Relaxed point defects in Sr14Ni7O27 (P321)

Each is one defect in a periodic cell, named by the atoms that it adds and removes. Nearby atoms may have rearranged, and its site needn't be the most stable one. Unless it was free, the lattice is the bulk crystal's, which may come from another functional.

One O vacancy (Ni14O53Sr28, net moment 6 μB), relaxed in r2SCAN:
95
Lattice="-9.5114 0 0 4.7557 -8.2371 0 -14.2671 8.2371 16.0872" pbc="T T T"
Sr -6.127 -0.009 0.036
O 0.966 -6.83 0.165
O -1.533 -5.659 0.198
O 0.712 -4.09 0.185
Ni -4.677 -2.781 0.814
O -5.468 -7.065 1.388
O -0.506 -1.356 1.427
Sr -2.927 -0.318 1.919
Sr -3.442 -5.616 2.044
Sr 0.085 -5.561 1.982
O -3.186 -2.943 2.015
O -5.213 -1.441 2.031
O -7.605 0.128 1.966
O -5.521 -3.948 2.058
Sr -7.724 -2.409 2.054
Ni -9.492 -0.033 2.648
Ni -4.62 -2.744 3.262
O -8.732 -4.087 3.736
O -1.454 -5.658 3.79
O -3.634 1.453 3.798
Sr -1.576 -3.01 3.982
O -9.282 -1.24 4.049
Sr -6.196 0 4.022
O -9.282 1.24 3.995
Sr -6.332 -5.227 4.062
O -3.634 -1.453 4.246
O -3.976 -4.15 4.307
O -6.21 -2.58 4.253
Ni 0.136 -5.493 4.781
Ni -9.492 0.033 5.395
O -10.277 -4.29 5.985
Sr -8.197 -2.621 6
O -5.213 1.441 6.013
Sr -7.724 2.409 5.989
O -12.697 2.943 6.029
Sr -4.67 -2.677 6.061
O -7.605 -0.128 6.077
Sr -12.438 0.318 6.124
O -10.017 1.356 6.617
O -10.224 -1.172 6.656
Ni -14.188 2.781 7.23
O -6.289 -2.578 7.846
O -4.044 -4.147 7.859
O -13.301 -1.408 7.879
Sr -6.127 0.009 8.008
Sr -11.174 -2.95 8.069
Sr -11.152 3.008 8.068
Ni -9.713 0.015 8.218
O -13.267 1.49 8.245
O -15.799 2.604 8.204
O -8.816 -3.999 8.259
Ni -4.723 -2.716 8.873
O -8.072 0.099 9.596
O -10.216 -1.351 9.743
O -10.362 1.278 9.737
Sr -14.243 2.756 10.022
O -12.785 -2.873 10.106
Sr -7.759 -2.463 10.074
O -5.362 -1.384 10.099
Sr -12.537 -0.256 10.109
Sr -8.217 2.754 10.084
O -10.344 4.314 10.088
Ni -9.505 0.004 10.82
Ni -19.012 5.499 11.327
O -13.36 1.458 11.803
O -15.818 2.602 11.802
O -13.596 4.171 11.818
O -8.775 -1.207 12.064
Sr -15.838 0 12.065
O -10.889 0 12.065
O -8.775 1.207 12.067
Sr -11.067 2.715 12.065
Sr -15.823 5.522 12.066
O -13.36 -1.458 12.328
O -18.352 4.066 12.313
O -11.062 5.635 12.329
Ni -14.256 2.738 12.804
Ni -9.505 -0.004 13.311
Sr -12.537 0.256 14.022
O -14.873 1.384 14.031
O -12.785 2.873 14.025
O -15.099 3.923 14.043
Sr -12.972 5.484 14.047
Sr -17.271 2.463 14.057
Sr -18.999 5.481 14.108
O -10.216 1.351 14.388
O -15.118 6.959 14.394
O -17.584 -0.099 14.534
Ni -14.234 2.716 15.257
Ni -9.713 -0.015 15.913
O -18.327 3.999 15.872
O -20.555 5.633 15.926
O -18.022 6.747 15.886
Sr -20.685 2.95 16.062
Sr -15.907 5.229 16.063
